Relaxed surfaces of TeS4O14 (P21/c)

Miller indices refer to the conventional cell with roughly a = 11.1 Å, b = 8.5 Å, c = 14.8 Å, beta = 124.6°. A slab's termination, or an adsorbate's site, needn't be the most stable one. Unless it was free, the lattice is the bulk crystal's, which may come from another functional.

A (010) slab (112 O, 32 S and 8 Te atoms), relaxed in r2SCAN+rVV10:
152
Lattice="10.5697 0 0 2.5803 11.7409 0 0 0 33.6057" pbc="T T F"
O 10.102 7.929 6.876
O 3.04 9.6 7.136
O 12.038 6.754 7.699
O 11.626 11.725 7.775
S 10.654 7.497 8.095
S 3.851 10.017 8.214
O 5.255 10.109 8.181
O 3.709 6.126 8.361
O 3.384 11.532 8.681
S 2.386 5.99 8.836
O 11.246 8.809 8.798
S 9.808 0.164 8.947
O 1.813 4.699 9.046
O 9.96 6.727 9.062
O 9.914 1.518 9.47
O 3.481 9.189 9.515
O 2.118 6.859 10.078
O 12.025 10.973 10.081
Te 12.336 8.869 10.408
Te 0.683 2.823 11.105
O 5.907 8.201 11.126
O 9.949 9.55 11.244
O 10.935 4.888 11.431
O 1.033 0.85 11.532
O 3.407 4.383 11.681
O 7.918 6.125 11.679
O 6.04 11.124 11.883
O 9.553 2.666 12.047
O 8.476 11.204 12.1
O 3.734 7.66 12.218
S 5.15 7.74 12.221
O 3.141 10.348 12.269
O 10.959 7.084 12.444
S 9.352 9.932 12.483
O 5.596 6.233 12.618
S 10.913 5.69 12.718
S 3.252 11.692 12.717
O 1.746 2.995 12.792
S 7.177 5.828 12.844
O 8.285 8.836 12.8
S 7.01 11.592 12.803
O 9.649 0.375 12.926
S 2.789 4.157 12.939
O 4.556 1.248 13.066
O 7.065 4.462 13.27
O 7.798 1.786 13.427
S 9.218 1.85 13.372
O 1.886 5.387 13.35
O 5.538 8.526 13.542
O 10.13 10.215 13.631
O 10.025 5.164 13.689
O 1.391 0.268 13.89
O 7.527 6.696 14.042
O 3.561 3.88 14.107
O 7.042 10.803 14.096
O 10.007 2.314 14.445
Te 7.242 8.719 14.489
Te 5.857 2.989 15.085
O 3.131 9.384 15.168
O 9.58 7.95 15.422
O 6.105 0.922 15.507
O 5.591 5.007 15.517
O 11.77 11.452 15.733
O 3.104 1.367 15.808
O 3.131 6.492 15.892
O 7.57 3.181 16.044
O 11.264 6.427 16.08
S 3.928 9.838 16.24
O 5.349 9.897 16.175
O 6.047 7.242 16.279
S 10.322 7.596 16.589
O 8.594 10.487 16.552
O 4.76 2.893 16.748
S 5.936 5.882 16.707
O 3.521 11.339 16.665
S 6.15 0.141 16.804
S 2.155 6.012 16.801
S 9.931 0.011 16.898
O 7.515 5.468 16.941
O 11.335 8.764 16.858
S 3.747 1.726 17.017
O 2.019 4.617 17.054
O 10.042 1.372 17.327
S 7.923 3.967 17.365
O 9.343 4.026 17.431
O 4.689 0.556 17.526
O 3.576 9.051 17.562
O 7.125 0.622 17.713
O 9.679 7.238 17.798
O 5.195 5.581 17.873
O 2.111 6.792 18.099
O 12.166 10.878 18.089
O 3.005 2.079 18.184
O 7.126 3.514 18.438
Te 12.432 8.859 18.521
Te 0.667 2.848 19.117
O 6.012 8.185 19.161
O 11.036 4.933 19.51
O 10.136 9.75 19.499
O 0.952 0.826 19.563
O 7.966 6.138 19.715
O 6.03 11.035 19.916
O 3.555 4.345 19.974
O 9.533 2.656 20.064
O 3.804 7.656 20.178
S 5.223 7.721 20.233
O 3.071 10.332 20.336
O 8.46 11.257 20.255
O 11.131 7.118 20.539
O 5.655 6.245 20.68
S 9.364 10.027 20.667
O 1.71 2.966 20.805
S 11.005 5.721 20.802
O 8.321 8.866 20.814
S 3.182 11.699 20.762
S 7.246 5.821 20.889
S 6.919 11.56 20.888
O 9.59 0.362 20.988
S 2.777 4.062 21.123
O 4.384 1.214 21.162
O 7.135 4.477 21.337
O 7.729 1.79 21.388
S 9.145 1.869 21.385
O 1.901 5.334 21.505
O 5.558 8.536 21.558
O 10.035 5.253 21.723
O 1.343 0.254 21.927
O 9.982 10.254 21.925
O 7.607 6.72 22.074
O 6.94 10.759 22.175
O 3.374 3.679 22.362
O 9.902 2.33 22.48
Te 7.258 8.694 22.501
Te 5.761 2.998 23.198
O 6.113 0.988 23.528
O 5.45 5.103 23.525
O 7.475 3.319 24.091
O 5.919 7.389 24.136
O 3.385 0.856 24.544
O 8.388 10.57 24.56
S 5.813 6.035 24.659
S 6.381 0.12 24.77
O 4.671 2.938 24.807
O 7.378 5.662 24.924
O 7.704 0.255 25.245
S 7.846 4.147 25.391
O 9.25 4.239 25.425
S 4.079 1.627 25.51
O 5.051 5.854 25.831
O 5.463 0.883 25.907
O 7.035 3.73 26.469
O 3.527 2.058 26.73

A (011) slab (112 O, 32 S and 8 Te atoms), relaxed in r2SCAN+rVV10 with the first 92 atoms held:
152
Lattice="10.5697 0 0 2.5803 14.2263 0 0 0 31.8331" pbc="T T F"
O 4.714 1.201 11.894
O 10.13 12.129 11.928
O 7.152 1.143 12.033
S 3.759 2.448 12.103
O 7.577 4.19 12.121
O 10.056 1.981 12.154
O 4.758 3.578 12.524
O 7.55 8.222 12.487
O 5.6 6.005 12.715
O 8.391 10.649 12.679
O 3.094 12.245 13.049
O 5.573 10.037 13.082
S 9.39 11.779 13.1
O 5.998 13.083 13.17
O 3.02 2.097 13.275
O 8.436 13.026 13.309
O 0.975 0.295 13.676
S 7.932 4.094 13.653
O 9.352 4.107 13.741
O 2.004 4.816 13.76
O 3.157 6.997 13.873
O 11.289 6.888 13.977
Te 7.28 9.637 13.992
O 7.525 5.573 14.15
S 5.948 6.049 14.192
S 6.993 12.965 14.173
S 3.207 13.129 14.17
O 7.137 3.113 14.284
S 2.163 6.105 14.347
O 9.595 8.501 14.312
O 10.04 11.43 14.308
Te 0.705 2.211 14.45
O 6.062 7.414 14.61
O 12.2 13.341 14.598
O 7.048 11.591 14.805
O 3.143 9.809 14.894
O 5.208 5.143 14.984
S 10.334 7.535 15.064
O 9.568 1.507 15.152
O 7.151 13.978 15.162
O 3.947 12.719 15.301
O 7.792 0.027 15.817
S 9.213 0.114 15.796
O 9.684 6.536 15.826
O 1.817 1.353 15.869
O 2.107 6.014 15.856
O 3.465 3.154 16.007
O 11.043 3.676 15.977
O 11.333 8.337 15.964
S 3.937 9.576 16.037
O 5.358 9.663 16.017
O 11.783 11.197 16.532
O 3.582 8.183 16.681
O 8.579 9.938 16.671
S 2.815 2.155 16.769
O 7.942 4.547 16.849
O 12.588 14.107 16.939
O 8.682 12.325 17.028
O 7.088 2.276 17.223
O 3.531 10.575 17.235
Te 1.875 7.479 17.383
O 3.555 1.189 17.521
S 10.987 3.585 17.486
O 6.013 6.577 17.549
O 5.69 12.486 17.526
S 7.202 3.641 17.641
O 5.625 4.117 17.683
S 12.523 10.787 17.663
S 8.738 10.951 17.66
Te 5.87 0.053 17.841
O 1.861 2.801 17.856
O 9.993 2.693 17.96
O 11.146 4.873 18.073
O 3.798 5.583 18.092
S 5.218 5.596 18.181
O 12.175 9.394 18.157
O 7.294 10.89 18.524
O 10.13 7.592 18.558
O 9.732 10.833 18.663
S 6.34 12.137 18.733
O 12.637 11.671 18.784
O 10.157 13.879 18.751
O 7.55 3.685 19.118
O 7.339 13.267 19.154
O 5.6 1.468 19.346
O 8.391 6.112 19.309
O 5.573 5.5 19.712
S 9.39 7.242 19.731
O 3.094 7.709 19.679
O 5.998 8.547 19.8
O 8.436 8.489 19.939
O 5.601 11.787 19.905
O 1.902 9.344 7.173
O 12.002 11.793 7.187
O 10.084 13.241 7.232
O 3.718 11.025 7.383
S 2.42 10.554 7.69
S 10.669 12.206 7.986
O 0.673 0.145 8.24
O 9.979 11.051 8.429
O 2.165 10.577 9.224
O 11.34 12.923 9.26
S 4.03 14.144 9.397
O 2.855 0.005 9.454
O 9.226 1.611 9.886
O 6.019 0.315 9.976
O 3.633 12.759 10.052
O 7.997 9.036 10.209
O 6.116 2.695 10.409
O 0.963 0.952 10.581
O 7.128 6.776 10.609
Te 12.455 12.052 10.592
O 3.127 2.857 10.903
O 6.031 11.092 10.904
S 9.966 1.131 10.993
S 6.179 1.257 11.008
S 7.228 8.161 10.999
O 5.654 8.631 11.02
Te 5.878 4.547 11.258
O 12.179 13.967 11.445
O 3.816 10.084 11.452
S 5.23 10.124 11.541
S 10.5 13.792 20.292
O 3.552 9.949 20.388
O 11.914 13.832 20.381
Te 7.272 5.143 20.575
O 7.496 1.059 20.813
S 5.922 1.529 20.834
S 6.971 8.433 20.825
S 3.184 8.559 20.84
O 10.023 6.832 20.93
O 9.699 12.824 20.929
O 6.022 2.914 21.224
Te 3.275 11.864 21.241
O 1.617 8.738 21.252
O 7.034 6.995 21.424
O 5.153 0.653 21.624
O 12.097 11.157 21.781
O 3.924 8.079 21.947
O 7.131 9.375 21.857
O 10.295 9.685 22.379
S 11.7 9.772 22.436
O 4.39 10.993 22.573
O 2.995 13.339 22.609
O 5.751 12.865 23.404
O 1.907 9.544 23.593
S 5.061 11.71 23.847
S 2.741 13.362 24.143
O 12.012 12.891 24.45
O 5.646 10.675 24.602
O 3.728 12.123 24.646
O 0.678 0.345 24.66
